Relaxed point defects in InP (F-43m)

Each is one defect in a periodic cell, named by the atoms that it adds and removes. Nearby atoms may have rearranged, and its site needn't be the most stable one. Unless it was free, the lattice is the bulk crystal's, which may come from another functional.

Ne in place of one In atom (In26NeP27, charge -3), relaxed in r2SCAN+rVV10:
54
Lattice="-8.8286 0 8.8286 0 8.8286 8.8286 -8.8286 8.8286 0" pbc="T T T"
Ne -7.534 7.486 1.297
P -7.416 7.417 4.334
P -4.462 4.482 4.368
P -10.354 10.35 4.351
In -2.978 3.005 5.847
In -5.941 5.99 5.831
In -8.876 8.876 5.82
P -7.367 4.458 7.309
P -10.33 7.387 7.326
P -4.42 7.389 7.329
P -7.39 10.321 7.328
P -13.3 10.351 7.304
P -10.338 13.311 7.32
In -8.856 5.899 8.802
In -11.834 8.876 8.783
In -5.888 8.863 8.807
In -8.867 11.831 8.79
In -5.982 2.947 8.859
In -2.959 5.956 8.886
P -16.387 10.285 10.096
P -13.319 7.416 10.242
P -7.408 13.313 10.249
P -10.327 16.305 10.2
P -10.348 4.458 10.291
P -7.371 7.372 10.288
P -10.326 10.322 10.27
P -4.435 10.347 10.288
P -13.265 13.226 10.277
In -8.797 2.947 11.672
In -11.824 5.99 11.72
In -2.967 8.787 11.709
In -14.8 9.058 11.684
In -5.949 11.841 11.713
In -9.035 14.758 11.735
In -5.893 5.875 11.764
In -8.85 8.863 11.774
In -11.804 11.785 11.789
P -10.325 7.388 13.242
P -7.37 10.345 13.229
P -16.21 13.227 13.22
P -13.25 16.182 13.232
P -13.206 10.265 13.28
P -10.292 13.179 13.293
In -8.767 5.956 14.704
In -5.94 8.787 14.692
In -14.7 11.785 14.681
In -11.79 14.691 14.693
In -8.899 11.664 14.846
In -11.628 8.949 14.86
P -13.191 13.178 16.19
P -16.275 16.302 16.161
P -10.01 10.073 16.483
In -14.744 14.754 17.453
In -11.645 11.665 17.589

Ne in place of one In atom (In26NeP27, charge -1), relaxed in r2SCAN+rVV10:
54
Lattice="-8.8286 0 8.8286 0 8.8286 8.8286 -8.8286 8.8286 0" pbc="T T T"
In -2.881 0.618 2.877
In -5.967 3.174 2.896
In -8.948 5.869 3.16
P -4.397 4.529 4.397
P -7.373 7.416 4.413
P -10.197 10.536 4.511
In -14.44 8.818 5.623
In -5.896 5.948 5.895
In -8.836 8.866 5.898
In -2.895 3.178 5.966
P -7.32 4.37 7.329
P -10.28 7.325 7.326
P -13.155 10.323 7.255
P -4.412 7.418 7.372
P -7.383 10.374 7.378
P -10.265 13.489 7.454
In -14.712 6.048 8.705
In -8.799 5.846 8.803
In -11.748 8.843 8.783
In -5.903 8.866 8.829
In -14.875 11.523 8.79
In -8.851 11.878 8.849
In -3.161 5.873 8.952
Ne -9.162 16.15 9.176
P -16.49 10.052 10.066
P -4.514 10.534 10.195
P -13.341 12.984 10.234
P -10.296 4.438 10.3
P -7.318 7.325 10.285
P -13.247 7.428 10.276
P -10.265 10.3 10.274
P -7.451 13.485 10.267
P -11.181 15.894 11.19
In -14.828 8.96 11.648
In -17.508 11.77 11.627
In -11.741 5.995 11.74
In -14.718 14.561 11.682
In -8.776 8.841 11.753
In -11.79 11.689 11.801
P -12.8 15.887 12.809
P -10.274 7.428 13.249
P -7.244 10.317 13.164
P -16.19 13.237 13.244
P -13.261 10.218 13.269
P -10.222 12.983 13.354
In -8.703 6.048 14.71
In -14.684 11.777 14.687
In -11.678 14.555 14.727
In -11.641 8.96 14.833
In -8.778 11.519 14.882
P -15.961 16.388 15.961
P -13.24 13.233 16.2
P -10.054 10.045 16.497
In -11.619 11.762 17.511

Ne in place of one In atom (In26NeP27, charge -2, atomic moments summing to 0.5 μB), loosely relaxed in r2SCAN+rVV10:
54
Lattice="-8.8286 0 8.8286 0 8.8286 8.8286 -8.8286 8.8286 0" pbc="T T T"
In -2.929 0.281 2.926
In -5.917 3.062 2.911
In -8.836 5.842 3.065
P -4.402 4.481 4.405
P -7.342 7.398 4.414
P -10.234 10.434 4.44
In -14.588 8.832 5.767
In -2.909 3.062 5.918
In -5.902 5.912 5.905
In -8.832 8.858 5.879
P -10.288 7.361 7.347
P -4.409 7.398 7.346
P -13.217 10.349 7.319
P -7.35 4.379 7.359
P -7.352 10.348 7.352
P -10.244 13.378 7.362
In -14.707 6.015 8.692
In -3.062 5.842 8.842
In -8.819 5.873 8.825
In -11.773 8.865 8.803
In -5.881 8.859 8.829
In -8.827 11.841 8.825
In -14.865 11.598 8.876
Ne -9.08 16.32 9.077
P -16.426 10.074 10.125
P -4.44 10.435 10.235
P -13.327 13.102 10.25
P -7.36 13.375 10.247
P -10.298 4.415 10.304
P -13.25 7.403 10.285
P -7.338 7.36 10.294
P -10.277 10.322 10.286
P -10.866 15.779 10.873
In -11.747 5.959 11.749
In -14.795 8.954 11.672
In -17.52 11.747 11.653
In -14.664 14.697 11.739
In -8.796 8.865 11.778
In -11.781 11.77 11.79
P -13.12 16.199 13.126
P -13.239 10.253 13.245
P -7.31 10.347 13.226
P -16.168 13.254 13.207
P -10.282 7.404 13.253
P -10.24 13.104 13.336
In -8.69 6.017 14.704
In -14.676 11.803 14.679
In -11.735 14.696 14.671
In -11.668 8.955 14.8
In -8.868 11.598 14.87
P -16.062 16.349 16.061
P -13.201 13.252 16.176
P -10.115 10.071 16.431
In -11.646 11.744 17.521
